Relaxed structures: P4/mmm FePt(001) on Fm-3m KCl(100)

5 cells of FePt(001) on 2 of KCl(100), with [2-10] along [001]; the film is strained by +2.3% and +2.3% in the plane and −2.6% along its normal. The learned potential PET-MAD placed the film on the substrate, for up to three pairs of terminations. DFT then relaxed up to 6 Å on each side of the interface, with the rest of the substrate held and the rest of the film rigid, and the same atoms of each slab alone.

The interface (12 Cl, 20 Fe, 12 K and 20 Pt atoms), relaxed in r2SCAN+rVV10:
64
Lattice="4.4126 4.4126 0 -4.4126 4.4126 0 0 0 44.8" pbc="T T F"
Cl -0.002 0.002 6.806
K -2.207 2.208 6.832
K 2.205 2.208 6.832
Cl -0.002 4.414 6.806
Cl -2.204 2.209 9.924
Cl 2.209 2.209 9.924
K -4.405 4.418 9.924
K 0.007 4.418 9.924
Cl 0 0 13.048
K -2.206 2.206 13.048
K 2.206 2.206 13.048
Cl 0 4.413 13.048
K 0 0 16.168
Cl -2.206 2.206 16.168
Cl 2.206 2.206 16.168
K 0 4.413 16.168
K 2.2 2.209 19.259
Cl -0.01 4.413 19.282
Cl 4.402 4.418 19.28
K 2.193 6.622 19.322
Cl 2.19 2.212 22.318
K -0.024 4.409 22.388
K 4.391 4.43 22.381
Cl 2.176 6.633 22.552
Pt -2.227 2.326 25.306
Pt 0.438 1.438 25.427
Pt 1.301 4.077 25.438
Pt -1.335 4.99 25.43
Pt -0.477 7.628 25.436
Fe 2.186 2.324 27.12
Fe -0.508 3.199 27.092
Fe -3.098 4.043 27.092
Fe 3.066 5.026 27.096
Fe 0.469 5.868 27.096
Pt 0.424 1.442 28.945
Pt 1.304 4.091 28.944
Pt -1.34 4.975 28.945
Pt -0.46 7.624 28.945
Pt -2.225 2.327 28.973
Fe 2.188 2.327 30.732
Fe -0.46 3.209 30.732
Fe -3.107 4.092 30.732
Fe 3.07 4.974 30.732
Fe 0.423 5.857 30.732
Pt 0.423 1.444 32.539
Pt -2.225 2.327 32.539
Pt 1.305 4.092 32.539
Pt -1.342 4.974 32.539
Pt -0.46 7.622 32.539
Fe 2.188 2.327 34.346
Fe -0.46 3.209 34.346
Fe -3.107 4.092 34.346
Fe 3.07 4.974 34.346
Fe 0.423 5.857 34.346
Pt 0.423 1.444 36.153
Pt -2.225 2.327 36.153
Pt 1.305 4.092 36.153
Pt -1.342 4.974 36.153
Pt -0.46 7.622 36.153
Fe 2.188 2.327 37.96
Fe -0.46 3.209 37.96
Fe -3.107 4.092 37.96
Fe 3.07 4.974 37.96
Fe 0.423 5.857 37.96

The strained slab of P4/mmm FePt(001) alone (20 Fe and 20 Pt atoms), relaxed in r2SCAN+rVV10:
40
Lattice="4.4126 4.4126 0 -4.4126 4.4126 0 0 0 25.92" pbc="T T F"
Pt 0.421 1.446 6.717
Pt -2.226 2.329 6.717
Pt 1.304 4.094 6.717
Pt -1.344 4.976 6.717
Pt -0.461 7.624 6.717
Fe 2.186 2.329 8.409
Fe -0.461 3.212 8.409
Fe -3.109 4.094 8.409
Fe 3.069 4.976 8.409
Fe 0.421 5.859 8.409
Pt 0.422 1.446 10.264
Pt -2.226 2.329 10.264
Pt 1.304 4.094 10.264
Pt -1.343 4.976 10.264
Pt -0.461 7.624 10.264
Fe 2.187 2.329 12.056
Fe -0.461 3.211 12.056
Fe -3.108 4.094 12.056
Fe 3.069 4.976 12.056
Fe 0.422 5.859 12.056
Pt 0.422 1.446 13.864
Pt -2.226 2.329 13.864
Pt 1.304 4.094 13.864
Pt -1.343 4.976 13.864
Pt -0.461 7.624 13.864
Fe 2.187 2.329 15.671
Fe -0.461 3.211 15.671
Fe -3.108 4.094 15.671
Fe 3.069 4.976 15.671
Fe 0.422 5.859 15.671
Pt 0.422 1.446 17.478
Pt -2.226 2.329 17.478
Pt 1.304 4.094 17.478
Pt -1.343 4.976 17.478
Pt -0.461 7.624 17.478
Fe 2.187 2.329 19.285
Fe -0.461 3.211 19.285
Fe -3.108 4.094 19.285
Fe 3.069 4.976 19.285
Fe 0.422 5.859 19.285

The interface (12 Cl, 20 Fe, 12 K and 20 Pt atoms), relaxed in r2SCAN+rVV10:
64
Lattice="4.4126 4.4126 0 -4.4126 4.4126 0 0 0 44.8" pbc="T T F"
Cl -0.002 0.002 6.886
K -2.207 2.208 6.912
K 2.205 2.208 6.912
Cl -0.002 4.414 6.886
Cl -2.204 2.209 10.004
Cl 2.209 2.209 10.004
K -4.405 4.418 10.004
K 0.007 4.418 10.004
Cl 0 0 13.128
K -2.206 2.206 13.128
K 2.206 2.206 13.128
Cl 0 4.413 13.128
K 0 0 16.248
Cl -2.206 2.206 16.248
Cl 2.206 2.206 16.248
K 0 4.413 16.248
Cl -0.005 4.41 19.325
K 2.185 2.187 19.391
K 2.213 6.605 19.379
Cl -0.01 8.794 19.366
K -0.003 4.426 22.384
Cl -2.171 2.185 22.531
K -0.026 8.758 22.46
Cl 2.136 2.173 22.573
Fe 0.902 2.932 25.515
Fe -1.754 3.501 25.493
Fe 1.874 5.36 25.488
Fe -0.608 6.059 25.525
Fe 0.053 8.636 25.632
Pt -0.764 1.764 27.213
Pt -2.552 5.316 27.162
Pt 2.731 3.513 27.27
Pt 1.002 7.042 27.342
Pt 0.097 4.419 27.377
Fe 0.983 2.586 29.1
Fe -1.678 3.536 29.098
Fe -4.306 4.439 29.086
Fe 1.922 5.285 29.105
Fe -0.839 6.195 29.11
Pt -0.784 1.76 30.906
Pt 2.746 3.525 30.906
Pt 0.098 4.408 30.906
Pt -2.55 5.29 30.906
Pt 0.981 7.055 30.906
Fe 0.981 2.643 32.713
Fe -1.667 3.525 32.713
Fe -4.314 4.408 32.713
Fe 1.863 5.29 32.713
Fe -0.784 6.173 32.713
Pt -0.784 1.76 34.52
Pt 2.746 3.525 34.52
Pt 0.098 4.408 34.52
Pt -2.55 5.29 34.52
Pt 0.981 7.055 34.52
Fe 0.981 2.643 36.327
Fe -1.667 3.525 36.327
Fe -4.314 4.408 36.327
Fe 1.863 5.29 36.327
Fe -0.784 6.173 36.327
Pt -0.784 1.76 38.134
Pt 2.746 3.525 38.134
Pt 0.098 4.408 38.134
Pt -2.55 5.29 38.134
Pt 0.981 7.055 38.134

The strained slab of P4/mmm FePt(001) alone (20 Fe and 20 Pt atoms), relaxed in r2SCAN+rVV10:
40
Lattice="4.4126 4.4126 0 -4.4126 4.4126 0 0 0 25.92" pbc="T T F"
Fe 0.97 2.587 6.666
Fe -1.678 3.47 6.666
Fe -4.325 4.352 6.666
Fe 1.853 5.235 6.666
Fe -0.795 6.117 6.666
Pt -0.795 1.705 8.431
Pt 2.735 3.47 8.431
Pt 0.087 4.353 8.431
Pt -2.56 5.235 8.431
Pt 0.97 7 8.431
Fe 0.97 2.587 10.251
Fe -1.678 3.47 10.251
Fe -4.325 4.353 10.251
Fe 1.852 5.235 10.251
Fe -0.795 6.117 10.251
Pt -0.795 1.705 12.056
Pt 2.735 3.47 12.056
Pt 0.087 4.353 12.056
Pt -2.56 5.235 12.056
Pt 0.97 7 12.056
Fe 0.97 2.587 13.864
Fe -1.678 3.47 13.864
Fe -4.325 4.353 13.864
Fe 1.852 5.235 13.864
Fe -0.795 6.117 13.864
Pt -0.795 1.705 15.671
Pt 2.735 3.47 15.671
Pt 0.087 4.353 15.671
Pt -2.56 5.235 15.671
Pt 0.97 7 15.671
Fe 0.97 2.587 17.478
Fe -1.678 3.47 17.478
Fe -4.325 4.353 17.478
Fe 1.852 5.235 17.478
Fe -0.795 6.117 17.478
Pt -0.795 1.705 19.285
Pt 2.735 3.47 19.285
Pt 0.087 4.353 19.285
Pt -2.56 5.235 19.285
Pt 0.97 7 19.285
